Relaxed structures: F-43m BeSe(110) on P63mc ZnO(11-20)

3 cells of BeSe(110) on 2 of ZnO(11-20), with [001] along [0001]; the film is strained by +2.4% and +0.9% in the plane and −0.4% along its normal. The learned potential PET-MAD placed the film on the substrate, for up to three pairs of terminations. DFT then relaxed up to 6 Å on each side of the interface, with the rest of the substrate held and the rest of the film rigid, and the same atoms of each slab alone.

The interface (30 Be, 56 O, 30 Se and 56 Zn atoms), relaxed in r2SCAN+rVV10:
172
Lattice="5.2019 0 0 0 11.1961 0 0 0 53.76" pbc="T T F"
O 3.242 0.98 7.171
O 0.642 4.628 7.174
O 3.242 6.578 7.171
O 0.642 10.227 7.174
Zn 5.065 0.711 7.417
Zn 2.465 4.895 7.42
Zn 5.065 6.309 7.417
Zn 2.465 10.493 7.42
Zn 2.601 1.911 8.742
Zn 0 3.692 8.741
Zn 2.601 7.509 8.742
Zn 0 9.29 8.741
O 0.631 1.843 8.793
O 3.232 3.761 8.792
O 0.631 7.442 8.793
O 3.232 9.359 8.792
O 3.218 0.95 10.389
Zn 5.193 0.916 10.423
O 0.618 4.651 10.39
Zn 2.592 4.683 10.425
O 3.218 6.548 10.389
Zn 5.193 6.514 10.423
O 0.618 10.249 10.39
Zn 2.592 10.281 10.425
O 0.627 1.866 12.012
Zn 2.603 1.866 12.012
Zn 0.002 3.732 12.012
O 3.228 3.732 12.012
O 0.627 7.464 12.012
Zn 2.603 7.464 12.012
Zn 0.002 9.33 12.012
O 3.228 9.33 12.012
Zn 0.002 0.933 13.628
O 3.228 0.933 13.628
O 0.627 4.665 13.628
Zn 2.603 4.665 13.628
Zn 0.002 6.531 13.628
O 3.228 6.531 13.628
O 0.627 10.263 13.628
Zn 2.603 10.263 13.628
O 0.627 1.866 15.244
Zn 2.603 1.866 15.244
Zn 0.002 3.732 15.244
O 3.228 3.732 15.244
O 0.627 7.464 15.244
Zn 2.603 7.464 15.244
Zn 0.002 9.33 15.244
O 3.228 9.33 15.244
Zn 0.002 0.933 16.86
O 3.228 0.933 16.86
O 0.627 4.665 16.86
Zn 2.603 4.665 16.86
Zn 0.002 6.531 16.86
O 3.228 6.531 16.86
O 0.627 10.263 16.86
Zn 2.603 10.263 16.86
O 0.627 1.866 18.476
Zn 2.603 1.866 18.476
Zn 0.002 3.732 18.476
O 3.228 3.732 18.476
O 0.627 7.464 18.476
Zn 2.603 7.464 18.476
Zn 0.002 9.33 18.476
O 3.228 9.33 18.476
Zn 0.002 0.933 20.092
O 3.228 0.933 20.092
O 0.627 4.665 20.092
Zn 2.603 4.665 20.092
Zn 0.002 6.531 20.092
O 3.228 6.531 20.092
O 0.627 10.263 20.092
Zn 2.603 10.263 20.092
O 0.627 1.866 21.708
Zn 2.603 1.866 21.708
Zn 0.002 3.732 21.708
O 3.228 3.732 21.708
O 0.627 7.464 21.708
Zn 2.603 7.464 21.708
Zn 0.002 9.33 21.708
O 3.228 9.33 21.708
O 3.218 0.944 23.323
Zn 5.187 0.937 23.318
O 0.634 4.698 23.305
Zn 2.611 4.697 23.297
O 0.603 10.272 23.319
Zn 2.567 10.29 23.259
Zn 0.002 6.571 23.369
O 3.225 6.551 23.352
O 3.209 9.312 24.782
O 0.611 1.874 24.948
O 3.232 3.674 24.869
Zn 5.195 3.744 24.861
Zn 5.155 9.266 24.878
Zn 2.588 1.824 24.956
Zn 2.615 7.468 25.033
O 0.614 7.414 25.066
Zn 2.594 4.607 26.448
Zn 2.551 10.214 26.43
Zn 5.195 0.836 26.519
O 0.629 4.672 26.546
O 0.595 10.203 26.499
O 3.224 0.868 26.569
O 3.215 6.394 26.565
Zn 5.155 6.545 26.73
O 3.205 8.885 27.558
Zn 0.071 3.331 27.741
O 3.333 3.64 27.984
Zn 5 9.267 27.962
O 0.721 1.655 28.138
Zn 2.62 1.635 28.261
Zn 2.559 7.276 28.264
O 0.605 7.489 28.485
Be 3.507 4.023 29.424
Be 0.1 7.561 29.966
Se 3.614 6.032 30.124
Se 4.063 9.7 30.272
Se 3.726 2.052 30.38
Be 5.032 0.348 30.64
Se 1.272 7.738 31.944
Se 1.224 4.043 31.958
Be 2.58 9.585 32.019
Se 1.342 0.306 32.125
Be 2.486 5.859 32.082
Be 2.467 2.251 32.189
Be 0.001 4.048 33.799
Se 3.886 5.899 33.825
Be 5.167 7.751 33.808
Se 3.872 9.607 33.841
Be 5.136 0.284 33.884
Se 3.901 2.174 33.881
Se 1.28 0.296 35.649
Be 2.567 2.161 35.649
Se 1.28 4.028 35.649
Be 2.567 5.893 35.649
Se 1.28 7.76 35.649
Be 2.567 9.625 35.649
Be 5.168 0.295 37.465
Se 3.881 2.162 37.465
Be 5.168 4.027 37.465
Se 3.881 5.894 37.465
Be 5.168 7.759 37.465
Se 3.881 9.626 37.465
Se 1.28 0.296 39.28
Be 2.567 2.161 39.28
Se 1.28 4.028 39.28
Be 2.567 5.893 39.28
Se 1.28 7.76 39.28
Be 2.567 9.625 39.28
Be 5.168 0.295 41.095
Se 3.881 2.162 41.095
Be 5.168 4.027 41.095
Se 3.881 5.894 41.095
Be 5.168 7.759 41.095
Se 3.881 9.626 41.095
Se 1.271 0.295 42.904
Be 2.56 2.161 42.886
Se 1.271 4.027 42.904
Be 2.56 5.893 42.886
Se 1.271 7.759 42.904
Be 2.56 9.625 42.886
Se 3.885 2.16 44.711
Se 3.885 5.892 44.711
Se 3.885 9.624 44.711
Be 5.175 0.294 44.761
Be 5.175 4.026 44.761
Be 5.175 7.758 44.761
Be 2.193 2.158 46.083
Be 2.193 5.89 46.083
Be 2.193 9.622 46.083
Se 1.207 0.292 46.612
Se 1.207 4.024 46.612
Se 1.207 7.756 46.612

The strained slab of F-43m BeSe(110) alone (30 Be and 30 Se atoms), relaxed in r2SCAN+rVV10:
60
Lattice="5.2019 0 0 0 11.1961 0 0 0 30.24" pbc="T T F"
Se 3.812 2.158 6.881
Se 3.812 5.889 6.88
Se 3.812 9.621 6.881
Be 4.799 0.291 7.411
Be 4.798 4.024 7.413
Be 4.799 7.755 7.411
Be 2.577 2.159 8.732
Be 2.577 5.891 8.731
Be 2.577 9.623 8.732
Se 1.287 0.293 8.781
Se 1.288 4.025 8.783
Se 1.287 7.757 8.783
Be 5.167 0.294 10.608
Se 3.878 2.16 10.587
Be 5.167 4.027 10.608
Se 3.876 5.892 10.587
Be 5.167 7.758 10.608
Se 3.877 9.624 10.587
Se 1.286 0.295 12.398
Be 2.573 2.16 12.398
Se 1.286 4.027 12.398
Be 2.573 5.892 12.398
Se 1.286 7.759 12.398
Be 2.573 9.624 12.398
Be 5.174 0.294 14.213
Se 3.887 2.161 14.213
Be 5.174 4.026 14.213
Se 3.887 5.893 14.213
Be 5.174 7.758 14.213
Se 3.887 9.626 14.213
Se 1.286 0.295 16.028
Be 2.573 2.16 16.028
Se 1.286 4.027 16.028
Be 2.573 5.892 16.028
Se 1.286 7.759 16.028
Be 2.573 9.624 16.028
Be 5.174 0.294 17.843
Se 3.887 2.161 17.843
Be 5.174 4.026 17.843
Se 3.887 5.893 17.843
Be 5.174 7.758 17.843
Se 3.887 9.626 17.843
Be 2.566 2.16 19.634
Be 2.566 5.892 19.634
Be 2.566 9.624 19.634
Se 1.277 0.294 19.652
Se 1.277 4.026 19.652
Se 1.277 7.758 19.652
Be 5.181 0.293 21.509
Se 3.891 2.159 21.46
Be 5.181 4.025 21.509
Se 3.891 5.891 21.46
Be 5.181 7.757 21.509
Se 3.891 9.623 21.46
Be 2.199 2.158 22.831
Be 2.199 5.89 22.831
Be 2.199 9.622 22.831
Se 1.213 0.291 23.36
Se 1.213 4.024 23.36
Se 1.213 7.755 23.36
